Relaxed surfaces of BaCuSb (P63/mmc)

Miller indices refer to the conventional cell with roughly a = 4.6 Å, c = 9.6 Å. A slab's termination, or an adsorbate's site, needn't be the most stable one. Unless it was free, the lattice is the bulk crystal's, which may come from another functional.

A (10-12) slab (10 Ba, 10 Cu and 10 Sb atoms), relaxed in r2SCAN+rVV10:
30
Lattice="4.5716 0 0 0 12.3803 0 0 0 28.9883" pbc="T T F"
Sb 0 7.188 7.976
Ba 2.286 9.716 8.218
Cu 2.286 0.803 8.281
Ba 0 3.803 8.472
Sb 0 0.162 8.871
Cu 2.286 6.347 8.937
Sb 2.286 4.565 10.945
Cu 0 10.818 10.896
Ba 0 7.3 11.407
Ba 2.286 1.115 11.537
Sb 2.286 10.006 11.886
Cu 0 3.736 11.971
Cu 2.286 8.31 13.919
Sb 0 2.105 14.048
Ba 2.286 4.784 14.494
Ba 0 10.974 14.494
Sb 0 7.463 14.94
Cu 2.286 1.258 15.069
Cu 0 5.832 17.017
Sb 2.286 11.942 17.102
Ba 2.286 8.452 17.452
Ba 0 2.267 17.581
Sb 2.286 5.003 18.043
Cu 0 11.13 18.092
Cu 2.286 3.221 20.052
Sb 0 9.406 20.118
Ba 0 5.765 20.516
Cu 2.286 8.764 20.708
Ba 2.286 12.232 20.771
Sb 0 2.379 21.013

A (11-24) slab (14 Ba, 14 Cu and 14 Sb atoms), relaxed in r2SCAN+rVV10:
42
Lattice="7.9182 0 0 0 13.1973 0 0 0 25.6901" pbc="T T F"
Sb 1.35 0.25 7.905
Ba 0.093 3.518 7.902
Sb 6.569 6.849 7.905
Ba 7.825 10.117 7.902
Cu 1.065 6.52 8.367
Cu 6.853 13.119 8.367
Ba 3.985 1.821 9.5
Sb 2.769 5.108 9.547
Cu 5.388 5.166 9.517
Ba 3.933 8.419 9.5
Sb 5.149 11.707 9.547
Cu 2.53 11.765 9.517
Sb 6.634 3.51 11.129
Sb 1.284 10.109 11.129
Cu 1.367 3.544 11.163
Cu 6.552 10.143 11.163
Ba 0.044 0.255 11.287
Ba 7.874 6.853 11.287
Sb 2.709 1.98 12.845
Cu 5.328 1.98 12.845
Ba 3.959 5.279 12.845
Cu 2.591 8.579 12.845
Sb 5.209 8.579 12.845
Ba 3.959 11.878 12.845
Ba 0.044 3.706 14.404
Ba 7.874 10.304 14.404
Cu 1.367 0.416 14.527
Cu 6.552 7.015 14.527
Sb 6.634 0.45 14.561
Sb 1.284 7.049 14.561
Sb 5.149 5.45 16.143
Sb 2.769 12.049 16.143
Ba 3.985 2.14 16.19
Cu 2.53 5.393 16.173
Ba 3.933 8.738 16.19
Cu 5.388 11.991 16.173
Cu 6.853 4.039 17.323
Cu 1.065 10.637 17.323
Ba 0.093 0.442 17.788
Sb 1.35 3.71 17.785
Ba 7.825 7.041 17.788
Sb 6.569 10.309 17.785

A (10-10) slab (8 Ba, 8 Cu and 8 Sb atoms), relaxed in r2SCAN+rVV10:
24
Lattice="4.5716 0 0 0 9.517 0 0 0 32.956" pbc="T T F"
Cu 2.286 2.379 8.363
Sb 0 2.379 9.226
Ba 2.286 4.771 10.54
Ba 2.286 9.504 10.54
Sb 0 7.138 11.843
Cu 0 2.379 11.85
Sb 2.286 2.379 13.156
Cu 2.286 7.138 13.189
Ba 0 4.768 14.493
Ba 0 9.507 14.493
Cu 2.286 2.379 15.807
Sb 2.286 7.138 15.834
Sb 0 2.379 17.122
Cu 0 7.138 17.149
Ba 2.286 0.01 18.463
Ba 2.286 4.749 18.463
Cu 0 2.379 19.767
Sb 0 7.138 19.8
Sb 2.286 2.379 21.113
Cu 2.286 7.138 21.106
Ba 0 0.013 22.417
Ba 0 4.746 22.417
Sb 2.286 7.138 23.73
Cu 0 7.138 24.593

A (10-11) slab (16 Ba, 16 Cu and 16 Sb atoms), relaxed in r2SCAN+rVV10:
48
Lattice="9.1431 0 0 2.2858 10.3076 0 0 0 30.4216" pbc="T T F"
Ba 9.145 4.422 8.157
Cu 2.297 1.578 8.634
Cu 6.842 1.587 8.632
Sb 4.567 1.09 9.379
Sb 9.144 1.205 9.401
Ba 4.578 8.674 9.642
Ba 9.144 8.758 9.74
Sb 2.27 6.101 10.028
Sb 6.877 6.099 10.03
Cu 4.573 5.595 11.239
Cu 9.145 5.593 11.307
Ba 2.348 2.956 11.591
Ba 6.796 2.956 11.591
Cu 4.569 0.148 11.834
Cu 9.144 0.182 11.85
Sb 4.568 9.968 13.01
Sb 9.146 9.994 13.042
Ba 2.286 7.255 13.359
Ba 6.857 7.257 13.359
Sb 9.145 4.545 13.732
Sb 4.571 4.582 13.733
Cu 6.854 4.055 14.945
Cu 2.29 4.06 14.958
Ba 4.562 1.346 15.215
Ba 9.153 1.358 15.207
Cu 4.568 8.952 15.464
Cu 9.146 8.957 15.477
Sb 2.286 8.431 16.688
Sb 6.856 8.467 16.689
Ba 4.571 5.757 17.063
Ba 9.143 5.755 17.062
Sb 2.289 3.044 17.411
Sb 6.855 3.018 17.38
Cu 4.571 2.522 18.572
Cu 9.145 2.556 18.588
Ba 4.51 10.056 18.831
Ba 9.205 10.056 18.83
Cu 6.855 7.419 19.115
Cu 2.284 7.417 19.183
Sb 4.587 6.911 20.394
Sb 9.123 6.913 20.392
Ba 6.856 4.254 20.682
Ba 2.279 4.338 20.78
Sb 4.571 1.5 21.021
Sb 9.148 1.614 21.043
Cu 2.275 1.126 21.787
Cu 6.873 1.118 21.789
Ba 6.855 8.59 22.264
